Relaxed surfaces of Y2Ni4Ga3 (Cmce)

Miller indices refer to the conventional cell with roughly a = 5.4 Å, b = 14.9 Å, c = 7.1 Å. A slab's termination, or an adsorbate's site, needn't be the most stable one. Unless it was free, the lattice is the bulk crystal's, which may come from another functional.

A (021) slab with H added as an adsorbate (24 Ga, 1 H, 32 Ni and 16 Y atoms), relaxed in RPBE with the first 49 atoms held:
73
Lattice="-2.7233 10.415 0 -10.8931 0 0 0 0 25.7013" pbc="T T F"
Ga -5.442 7.735 6.613
Y -8.249 6.343 7.241
Y -2.646 6.342 7.244
Y -2.744 0.599 7.34
Y -8.154 0.666 7.38
Ni -10.891 1.645 7.609
Ni -5.451 1.702 7.626
Ga -9.551 3.611 7.597
Ga -6.816 3.641 7.6
Ga -4.075 3.632 7.589
Ga -1.35 3.601 7.586
Ni -5.451 5.739 8.093
Ni -10.894 5.688 8.197
Ni -12.154 8.484 8.411
Ni -9.638 8.471 8.419
Ni -6.893 8.465 8.405
Ni -3.996 8.482 8.397
Ga -13.589 10.316 9.295
Ga -8.198 10.314 9.264
Ni -9.435 1.889 9.605
Ni -6.894 1.897 9.621
Ni -4.003 1.88 9.604
Ni -1.456 1.871 9.589
Ni -8.176 4.462 9.613
Ni -2.717 4.475 9.6
Ga -9.533 6.647 10.044
Ga -6.805 6.629 10.016
Ga -4.094 6.641 10.009
Ga -12.244 6.661 10.04
Y -10.888 9.679 10.646
Y -5.451 9.661 10.625
Y -10.895 4.014 10.799
Y -5.444 4.016 10.813
Ni -2.733 8.493 11.045
Ni -8.161 8.494 11.057
Ga -8.177 2.483 11.611
Ga -2.716 2.459 11.591
Ni -5.456 6.862 12.145
Ni -10.883 6.863 12.156
Y -10.891 0.928 12.402
Y -5.449 0.925 12.388
Y -8.165 5.695 12.576
Y -2.729 5.677 12.556
Ga -12.266 8.695 13.161
Ga -9.523 8.715 13.193
Ga -6.811 8.727 13.186
Ga -4.083 8.709 13.158
Ni -8.176 0.466 13.601
Ni -2.717 0.479 13.588
Ni -6.926 3.039 13.626
Ni -3.971 3.02 13.606
Ni -9.463 3.118 13.568
Ni -1.436 3.09 13.557
Ga -5.436 5.003 13.916
Ga -10.921 5.078 13.917
Ni -4.025 6.846 14.755
Ni -12.385 6.86 14.78
Ni -9.611 6.894 14.822
Ni -6.701 6.886 14.803
Ni -8.16 9.602 15.115
Ni -2.723 9.634 15.075
Ga -9.508 1.412 15.522
Ga -1.366 1.39 15.526
Ga -6.806 1.279 15.627
Ga -4.085 1.274 15.624
Ni -5.444 3.22 15.585
Ni -10.895 3.321 15.589
Y -2.75 4.279 15.821
Y -8.143 4.364 15.863
Y -11.025 9.007 15.995
Y -5.309 9.002 15.991
Ga -8.156 7.633 16.592
H -2.594 9.331 16.61

A (021) slab with OH added as an adsorbate (24 Ga, 1 H, 32 Ni, 1 O and 16 Y atoms), relaxed in RPBE with the first 49 atoms held:
74
Lattice="-2.7233 10.415 0 -10.8931 0 0 0 0 25.7013" pbc="T T F"
Ga -5.442 7.735 6.613
Y -8.249 6.343 7.241
Y -2.646 6.342 7.244
Y -2.744 0.599 7.34
Y -8.154 0.666 7.38
Ni -10.891 1.645 7.609
Ni -5.451 1.702 7.626
Ga -9.551 3.611 7.597
Ga -6.816 3.641 7.6
Ga -4.075 3.632 7.589
Ga -1.35 3.601 7.586
Ni -5.451 5.739 8.093
Ni -10.894 5.688 8.197
Ni -12.154 8.484 8.411
Ni -9.638 8.471 8.419
Ni -6.893 8.465 8.405
Ni -3.996 8.482 8.397
Ga -13.589 10.316 9.295
Ga -8.198 10.314 9.264
Ni -9.435 1.889 9.605
Ni -6.894 1.897 9.621
Ni -4.003 1.88 9.604
Ni -1.456 1.871 9.589
Ni -8.176 4.462 9.613
Ni -2.717 4.475 9.6
Ga -9.533 6.647 10.044
Ga -6.805 6.629 10.016
Ga -4.094 6.641 10.009
Ga -12.244 6.661 10.04
Y -10.888 9.679 10.646
Y -5.451 9.661 10.625
Y -10.895 4.014 10.799
Y -5.444 4.016 10.813
Ni -2.733 8.493 11.045
Ni -8.161 8.494 11.057
Ga -8.177 2.483 11.611
Ga -2.716 2.459 11.591
Ni -5.456 6.862 12.145
Ni -10.883 6.863 12.156
Y -10.891 0.928 12.402
Y -5.449 0.925 12.388
Y -8.165 5.695 12.576
Y -2.729 5.677 12.556
Ga -12.266 8.695 13.161
Ga -9.523 8.715 13.193
Ga -6.811 8.727 13.186
Ga -4.083 8.709 13.158
Ni -8.176 0.466 13.601
Ni -2.717 0.479 13.588
Ni -9.457 3.032 13.642
Ni -3.979 3.049 13.588
Ni -6.901 3.085 13.594
Ni -1.413 3.019 13.662
Ga -10.923 5.006 13.934
Ga -5.407 5.029 13.911
Ni -12.365 6.873 14.779
Ni -9.671 6.886 14.762
Ni -6.654 6.889 14.792
Ni -3.987 6.893 14.795
Ni -2.77 9.596 15.026
Ni -8.222 9.743 15.059
Ga -9.636 1.267 15.451
Ga -1.388 1.341 15.598
Ga -6.913 1.405 15.619
Ga -4.115 1.352 15.565
Ni -5.479 3.287 15.586
Ni -10.938 3.339 15.79
Y -2.755 4.301 15.81
Y -10.976 9.036 15.95
Y -8.258 4.445 15.982
Y -5.413 9.047 15.957
Ga -8.184 7.707 16.469
O -9.874 3.993 17.392
H -9.925 3.291 18.058

A (021) slab with OH added as an adsorbate (24 Ga, 1 H, 32 Ni, 1 O and 16 Y atoms), relaxed in RPBE with the first 49 atoms held:
74
Lattice="-2.7233 10.415 0 -10.8931 0 0 0 0 25.7013" pbc="T T F"
Ga -5.442 7.735 6.613
Y -8.249 6.343 7.241
Y -2.646 6.342 7.244
Y -2.744 0.599 7.34
Y -8.154 0.666 7.38
Ni -10.891 1.645 7.609
Ni -5.451 1.702 7.626
Ga -9.551 3.611 7.597
Ga -6.816 3.641 7.6
Ga -4.075 3.632 7.589
Ga -1.35 3.601 7.586
Ni -5.451 5.739 8.093
Ni -10.894 5.688 8.197
Ni -12.154 8.484 8.411
Ni -9.638 8.471 8.419
Ni -6.893 8.465 8.405
Ni -3.996 8.482 8.397
Ga -13.589 10.316 9.295
Ga -8.198 10.314 9.264
Ni -9.435 1.889 9.605
Ni -6.894 1.897 9.621
Ni -4.003 1.88 9.604
Ni -1.456 1.871 9.589
Ni -8.176 4.462 9.613
Ni -2.717 4.475 9.6
Ga -9.533 6.647 10.044
Ga -6.805 6.629 10.016
Ga -4.094 6.641 10.009
Ga -12.244 6.661 10.04
Y -10.888 9.679 10.646
Y -5.451 9.661 10.625
Y -10.895 4.014 10.799
Y -5.444 4.016 10.813
Ni -2.733 8.493 11.045
Ni -8.161 8.494 11.057
Ga -8.177 2.483 11.611
Ga -2.716 2.459 11.591
Ni -5.456 6.862 12.145
Ni -10.883 6.863 12.156
Y -10.891 0.928 12.402
Y -5.449 0.925 12.388
Y -8.165 5.695 12.576
Y -2.729 5.677 12.556
Ga -12.266 8.695 13.161
Ga -9.523 8.715 13.193
Ga -6.811 8.727 13.186
Ga -4.083 8.709 13.158
Ni -8.176 0.466 13.601
Ni -2.717 0.479 13.588
Ni -9.444 3.04 13.634
Ni -6.909 3.02 13.61
Ni -3.975 3.036 13.621
Ni -1.489 3.048 13.639
Ga -10.9 5.002 13.898
Ga -5.464 5.006 13.907
Ni -12.258 6.848 14.726
Ni -6.809 6.88 14.746
Ni -4.014 6.881 14.684
Ni -9.615 6.862 14.803
Ni -2.737 9.677 14.997
Ni -8.14 9.533 15.135
Ga -4.066 1.204 15.617
Ga -9.577 1.343 15.62
Ga -6.819 1.257 15.613
Ga -1.387 1.3 15.622
Ni -5.42 3.169 15.553
Ni -10.973 3.295 15.621
Y -8.154 4.292 15.843
Y -2.968 4.626 16.006
Y -10.984 8.998 15.954
Y -5.211 8.749 16.143
Ga -8.176 7.561 16.617
O -4.201 6.509 16.844
H -5.084 6.087 16.943

A (021) slab with OH added as an adsorbate (24 Ga, 1 H, 32 Ni, 1 O and 16 Y atoms), relaxed in RPBE with the first 49 atoms held:
74
Lattice="-2.7233 10.415 0 -10.8931 0 0 0 0 25.7013" pbc="T T F"
Ga -5.442 7.735 6.613
Y -8.249 6.343 7.241
Y -2.646 6.342 7.244
Y -2.744 0.599 7.34
Y -8.154 0.666 7.38
Ni -10.891 1.645 7.609
Ni -5.451 1.702 7.626
Ga -9.551 3.611 7.597
Ga -6.816 3.641 7.6
Ga -4.075 3.632 7.589
Ga -1.35 3.601 7.586
Ni -5.451 5.739 8.093
Ni -10.894 5.688 8.197
Ni -12.154 8.484 8.411
Ni -9.638 8.471 8.419
Ni -6.893 8.465 8.405
Ni -3.996 8.482 8.397
Ga -13.589 10.316 9.295
Ga -8.198 10.314 9.264
Ni -9.435 1.889 9.605
Ni -6.894 1.897 9.621
Ni -4.003 1.88 9.604
Ni -1.456 1.871 9.589
Ni -8.176 4.462 9.613
Ni -2.717 4.475 9.6
Ga -9.533 6.647 10.044
Ga -6.805 6.629 10.016
Ga -4.094 6.641 10.009
Ga -12.244 6.661 10.04
Y -10.888 9.679 10.646
Y -5.451 9.661 10.625
Y -10.895 4.014 10.799
Y -5.444 4.016 10.813
Ni -2.733 8.493 11.045
Ni -8.161 8.494 11.057
Ga -8.177 2.483 11.611
Ga -2.716 2.459 11.591
Ni -5.456 6.862 12.145
Ni -10.883 6.863 12.156
Y -10.891 0.928 12.402
Y -5.449 0.925 12.388
Y -8.165 5.695 12.576
Y -2.729 5.677 12.556
Ga -12.266 8.695 13.161
Ga -9.523 8.715 13.193
Ga -6.811 8.727 13.186
Ga -4.083 8.709 13.158
Ni -8.176 0.466 13.601
Ni -2.717 0.479 13.588
Ni -1.466 3.049 13.588
Ni -9.439 3.058 13.611
Ni -6.89 3.073 13.589
Ni -3.985 3.057 13.568
Ga -10.934 5.021 13.872
Ga -5.399 5.029 13.899
Ni -12.354 6.872 14.791
Ni -9.721 6.873 14.787
Ni -6.617 6.888 14.78
Ni -3.969 6.887 14.785
Ni -2.726 9.686 14.997
Ni -8.176 9.807 15.029
Ga -1.338 1.35 15.597
Ga -9.556 1.366 15.595
Ga -6.861 1.406 15.582
Ga -4.045 1.377 15.594
Ni -10.908 3.319 15.572
Ni -5.431 3.284 15.56
Y -2.722 4.309 15.823
Y -10.975 9.059 15.937
Y -5.367 9.058 15.938
Y -8.165 4.435 16.226
Ga -8.173 7.77 16.375
O -8.157 4.628 18.235
H -8.157 4.622 19.198

A (021) slab (24 Ga, 32 Ni and 16 Y atoms), relaxed in RPBE with the first 49 atoms held:
72
Lattice="-2.7233 10.415 0 -10.8931 0 0 0 0 25.7013" pbc="T T F"
Ga -5.442 7.735 6.613
Y -8.249 6.343 7.241
Y -2.646 6.342 7.244
Y -2.744 0.599 7.34
Y -8.154 0.666 7.38
Ni -10.891 1.645 7.609
Ni -5.451 1.702 7.626
Ga -9.551 3.611 7.597
Ga -6.816 3.641 7.6
Ga -4.075 3.632 7.589
Ga -1.35 3.601 7.586
Ni -5.451 5.739 8.093
Ni -10.894 5.688 8.197
Ni -12.154 8.484 8.411
Ni -9.638 8.471 8.419
Ni -6.893 8.465 8.405
Ni -3.996 8.482 8.397
Ga -13.589 10.316 9.295
Ga -8.198 10.314 9.264
Ni -9.435 1.889 9.605
Ni -6.894 1.897 9.621
Ni -4.003 1.88 9.604
Ni -1.456 1.871 9.589
Ni -8.176 4.462 9.613
Ni -2.717 4.475 9.6
Ga -9.533 6.647 10.044
Ga -6.805 6.629 10.016
Ga -4.094 6.641 10.009
Ga -12.244 6.661 10.04
Y -10.888 9.679 10.646
Y -5.451 9.661 10.625
Y -10.895 4.014 10.799
Y -5.444 4.016 10.813
Ni -2.733 8.493 11.045
Ni -8.161 8.494 11.057
Ga -8.177 2.483 11.611
Ga -2.716 2.459 11.591
Ni -5.456 6.862 12.145
Ni -10.883 6.863 12.156
Y -10.891 0.928 12.402
Y -5.449 0.925 12.388
Y -8.165 5.695 12.576
Y -2.729 5.677 12.556
Ga -12.266 8.695 13.161
Ga -9.523 8.715 13.193
Ga -6.811 8.727 13.186
Ga -4.083 8.709 13.158
Ni -8.176 0.466 13.601
Ni -2.717 0.479 13.588
Ni -4 3.046 13.578
Ni -1.462 3.043 13.597
Ni -9.431 3.066 13.616
Ni -6.889 3.066 13.596
Ga -10.922 5.027 13.891
Ga -5.413 5.039 13.925
Ni -12.345 6.866 14.789
Ni -9.641 6.866 14.802
Ni -6.705 6.884 14.796
Ni -3.974 6.884 14.785
Ni -2.726 9.668 15.003
Ni -8.176 9.648 15.093
Ga -9.551 1.346 15.623
Ga -6.827 1.331 15.598
Ga -4.08 1.317 15.603
Ga -1.343 1.333 15.61
Ni -10.9 3.301 15.591
Ni -5.447 3.256 15.579
Y -2.738 4.276 15.821
Y -8.162 4.35 15.859
Y -10.976 9.023 15.953
Y -5.37 9.025 15.955
Ga -8.177 7.642 16.55
